Relaxed point defects in Mn10AlSi9N20 (P1)

Each is one defect in a periodic cell, named by the atoms that it adds and removes. Nearby atoms may have rearranged, and its site needn't be the most stable one. Unless it was free, the lattice is the bulk crystal's, which may come from another functional.

One N vacancy (Al3Mn30N59Si27, net moment 2 μB), relaxed in r2SCAN:
119
Lattice="-10.0073 -0.0262 -0.006 -0.0262 -10.0617 0.0488 -14.9634 14.9943 12.5153" pbc="T T T"
Si -8.055 -6.081 0.035
Si -1.998 -4.022 0.032
Mn -0.136 -10.031 0.051
Mn -7.042 -9.131 0.134
Si -4.018 -8.072 0.054
Mn -1.034 -7.086 0.065
N -6.772 -5.458 1.041
N -7.3 -2.652 0.994
N -5.244 -8.735 1.121
N -2.786 -7.393 1.098
N -9.28 -6.703 1.1
N -3.294 -4.564 1.13
N -10.774 -3.446 1.092
N -4.704 -1.482 1.096
N -11.412 -0.719 1.248
N -8.627 0.605 1.176
Si -6.98 -4.013 2.049
Mn -5.975 -7.047 2.138
Mn -9.993 -5.062 2.142
Al -4.021 -3.036 2.08
Mn -8.053 -1.07 2.135
Si -4.991 -0.055 2.122
Mn -12.006 0.97 2.071
Si -8.956 1.986 2.116
Si -3.087 -6.026 2.187
Si -11.088 -2.12 2.172
N -5.537 -3.671 2.928
N -8.329 -4.277 3.136
N -12.551 -2.413 3.139
N -10.355 1.722 3.143
N -11.629 -5.838 3.159
N -9.708 -1.863 3.201
N -6.367 -0.301 3.175
N -13.625 0.212 3.159
N -7.577 2.278 3.171
Mn -10.005 -0.067 4.136
Mn -14.047 2.068 4.125
Mn -7.873 4.07 4.139
Mn -4.884 4.834 4.076
Si -9.005 -3.088 4.22
Mn -5.996 -2.107 4.21
Si -13.042 -1.078 4.208
Si -6.969 0.989 4.18
Si -10.988 2.977 4.161
Mn -12.061 -4.153 4.283
N -12.301 2.358 5.133
N -7.757 -2.396 5.228
N -11.76 -0.441 5.196
N -15.719 1.58 5.214
N -10.245 -3.774 5.253
N -14.262 -1.703 5.278
N -8.249 0.452 5.29
N -9.686 3.514 5.256
N -16.345 4.312 5.352
N -13.615 5.599 5.362
Si -11.976 0.993 6.193
Al -8.985 1.982 6.228
Mn -11.018 -2.094 6.27
Si -7.993 -1.023 6.284
Mn -14.984 -0.056 6.307
Si -16.055 2.926 6.296
Mn -13.03 3.928 6.321
Si -9.984 4.94 6.288
Mn -16.994 5.984 6.263
Si -13.953 6.982 6.296
N -10.53 1.384 7.059
N -9.391 -1.358 7.228
N -16.617 -0.813 7.336
N -13.312 0.732 7.299
N -17.518 2.606 7.28
N -18.641 5.191 7.338
N -15.35 6.734 7.321
N -14.69 3.143 7.366
N -11.365 4.69 7.354
N -12.585 7.267 7.367
Mn -15.012 4.937 8.303
Mn -19.046 7.019 8.305
Si -15.991 7.983 8.338
Mn -12.887 9.07 8.303
Mn -10.105 -0.031 8.387
Si -13.992 1.92 8.386
Mn -10.991 2.907 8.393
Si -18.034 3.925 8.371
Si -11.971 5.979 8.371
Mn -17.018 0.892 8.463
N -17.285 7.364 9.328
N -15.214 1.23 9.433
N -12.742 2.593 9.415
N -19.25 3.289 9.448
N -16.757 4.561 9.374
N -20.743 6.551 9.431
N -14.675 8.513 9.434
N -13.26 5.435 9.472
N -18.599 10.605 9.515
N -21.382 9.274 9.582
Mn -16.013 2.908 10.44
Si -16.969 5.998 10.373
Al -13.985 6.972 10.409
Mn -21.985 10.96 10.409
Si -12.991 3.971 10.47
Mn -19.966 4.934 10.488
Si -21.058 7.877 10.51
Mn -18.029 8.936 10.482
Si -14.964 9.938 10.46
Si -18.937 11.977 10.468
N -15.524 6.38 11.251
N -14.385 3.626 11.414
N -21.609 4.171 11.517
N -18.303 5.732 11.489
N -22.519 7.579 11.483
N -19.682 8.14 11.547
N -16.342 9.692 11.529
N -23.595 10.189 11.495
N -20.343 11.715 11.491
N -17.576 12.263 11.546
Mn -19.992 9.93 12.496
Mn -24.033 12.011 12.497
Si -20.979 12.968 12.516
Mn -17.877 14.064 12.482
